Relaxed point defects in TiTa2C3 (Immm)

Each is one defect in a periodic cell, named by the atoms that it adds and removes. Nearby atoms may have rearranged, and its site needn't be the most stable one. Unless it was free, the lattice is the bulk crystal's, which may come from another functional.

Cu in place of one Ti atom (C27CuTa18Ti8), relaxed in r2SCAN:
54
Lattice="-4.6935 -4.6909 -6.6246 4.6935 -4.6909 -6.6246 4.6935 -4.6909 6.6246" pbc="T T T"
Ta 1.554 -10.921 -11.049
Ta 1.555 -7.837 -11.047
C 1.565 -10.926 -8.833
Ti 0.003 -9.379 -8.8
C 1.565 -7.832 -8.833
Ta 4.685 -10.952 -6.627
Ta 1.542 -10.906 -6.625
C 3.132 -9.379 -6.626
Ta 1.542 -7.853 -6.625
Ta 4.686 -7.806 -6.627
C -3.089 -6.282 -6.629
C 3.094 -6.268 -6.629
C -0.001 -6.232 -6.626
Cu -4.429 -4.683 -6.483
Ti 0.002 -9.379 -4.451
C 1.565 -10.926 -4.418
C 4.693 -10.925 -4.419
Ti 3.129 -9.379 -4.419
Ti 6.255 -9.379 -4.418
C 1.565 -7.833 -4.418
C 4.693 -7.834 -4.418
Ta 0 -6.234 -4.414
Ta 3.138 -6.225 -4.439
C -1.567 -4.688 -4.42
C 1.565 -4.689 -4.42
C 4.689 -4.688 -4.358
Ta 3.138 -3.152 -4.44
Ta 0.001 -3.143 -4.414
Ta 1.548 -10.915 -2.198
Ta 4.692 -10.925 -2.213
Ta 7.836 -10.912 -2.187
C 3.126 -9.379 -2.206
C 6.258 -9.38 -2.208
Ta 1.548 -7.844 -2.199
Ta 4.692 -7.834 -2.212
Ta 7.836 -7.847 -2.186
C 0 -6.233 -2.208
C 3.128 -6.236 -2.209
Ti -1.562 -4.688 -2.207
Ti 1.564 -4.689 -2.208
C 0 -3.144 -2.209
C 3.128 -3.141 -2.209
Ti 3.119 -9.381 -0.003
Ti 6.286 -9.38 -0.003
C 1.605 -7.784 -0.004
C 4.693 -7.836 -0.001
C 7.788 -7.8 -0.004
Ta 3.152 -6.219 0
C 1.561 -4.689 0
C 4.687 -4.689 -0.004
Ta 3.153 -3.159 0
C 3.128 -6.235 2.207
C 3.128 -3.142 2.207
C 4.688 -4.688 4.366

Cu in place of one Ta atom (C27CuTa17Ti9), relaxed in r2SCAN:
54
Lattice="-4.6935 -4.6909 -6.6246 4.6935 -4.6909 -6.6246 4.6935 -4.6909 6.6246" pbc="T T T"
C 0.004 -9.384 -11.046
C 1.572 -10.926 -8.833
Ti 0.004 -9.38 -8.835
C 1.568 -7.835 -8.836
Ta 1.607 -10.936 -6.627
C 3.092 -9.352 -6.629
Ta -1.544 -7.815 -6.624
Ta 1.553 -7.814 -6.624
C -3.125 -6.246 -6.626
C 0.004 -6.244 -6.63
C 3.133 -6.247 -6.626
Ti -1.541 -4.711 -6.627
Ti 1.55 -4.711 -6.627
Cu 4.708 -10.631 -6.454
Ta 3.152 -12.514 -4.457
C 1.573 -10.926 -4.42
C 4.698 -10.941 -4.372
Ti 0.005 -9.383 -4.417
Ti 3.141 -9.398 -4.434
C 1.567 -7.836 -4.416
C 4.698 -7.843 -4.42
Ta -3.124 -6.238 -4.413
Ta 0.004 -6.238 -4.436
Ta 3.133 -6.238 -4.412
C -1.561 -4.692 -4.417
C 1.569 -4.692 -4.416
Ta 0.004 -3.148 -4.421
Ta 1.569 -10.932 -2.215
Ta 4.698 -10.928 -2.195
C 0.005 -9.385 -2.207
C 3.132 -9.382 -2.211
C 6.263 -9.382 -2.212
Ta -1.535 -7.816 -2.17
Ta 1.544 -7.817 -2.17
Ta 4.698 -7.836 -2.207
C 0.005 -6.254 -2.249
C 3.13 -6.235 -2.207
Ti -1.541 -4.717 -2.186
Ti 1.55 -4.717 -2.187
C 0.005 -3.155 -2.206
C 3.134 -3.144 -2.212
Ti 0.004 -9.35 -0.003
C 1.608 -7.881 -0.004
C 7.785 -7.884 -0.004
C 4.697 -7.842 -0.002
Ta 3.098 -6.246 -0.003
C 1.614 -4.659 -0.005
C 4.699 -4.698 -0.001
Ta 0.004 -3.168 -0.004
Ta 1.55 -7.823 2.166
C 3.13 -6.235 2.204
Ti 1.563 -4.706 2.193
C 3.135 -3.144 2.209
Ta 3.134 -6.241 4.409

Cu in place of one C atom (C26CuTa18Ti9), relaxed in r2SCAN:
54
Lattice="-4.6935 -4.6909 -6.6246 4.6935 -4.6909 -6.6246 4.6935 -4.6909 6.6246" pbc="T T T"
C 0.005 -9.382 -11.039
C 1.563 -10.931 -8.83
Ti 0.005 -9.369 -8.842
Ti 3.114 -9.362 -8.823
C 1.571 -7.843 -8.828
Ta 0.005 -6.237 -8.652
Ti 4.698 -14.06 -6.612
Ta 1.581 -10.929 -6.62
C 3.13 -9.382 -6.635
Ta 1.582 -7.852 -6.639
C -3.131 -6.24 -6.624
C 0.005 -6.234 -6.59
C 3.14 -6.24 -6.624
C 1.56 -10.922 -4.415
Cu 4.698 -10.822 -4.415
Ti 2.986 -9.254 -4.415
C -1.538 -7.82 -4.415
C 1.548 -7.82 -4.415
C 4.698 -7.837 -4.415
Ta 0.005 -6.241 -4.415
Ta 3.161 -6.243 -4.415
Ta 6.235 -6.243 -4.415
C -1.551 -4.703 -4.415
C 1.56 -4.703 -4.415
Ta -3.033 -3.235 -4.415
Ta 3.042 -3.235 -4.415
Ta 1.581 -10.929 -2.21
Ta 7.815 -10.929 -2.21
C 3.13 -9.382 -2.194
C 6.266 -9.382 -2.194
Ta 1.582 -7.852 -2.191
Ta 4.698 -7.854 -2.211
Ta 7.815 -7.852 -2.191
C 0.005 -6.234 -2.239
C 3.14 -6.24 -2.206
Ti 1.589 -4.671 -2.198
C 3.132 -3.152 -2.204
C 0.005 -3.141 -2.205
Ta 0.005 -6.237 -0.178
Ti 3.114 -9.362 -0.007
Ti 6.282 -9.362 -0.007
C 1.571 -7.843 -0.001
C 4.698 -7.832 0
C 7.826 -7.843 -0.001
Ta 3.121 -6.238 0.005
C 1.573 -4.691 -0.011
C 4.698 -4.699 -0.005
Ta 0.005 -3.163 0.006
Ta 3.121 -3.161 -0.014
Ta 4.698 -7.807 2.21
C 3.142 -6.231 2.21
Ti 4.698 -4.722 2.21
Ti 1.717 -4.563 2.21
C 4.698 -4.699 4.425
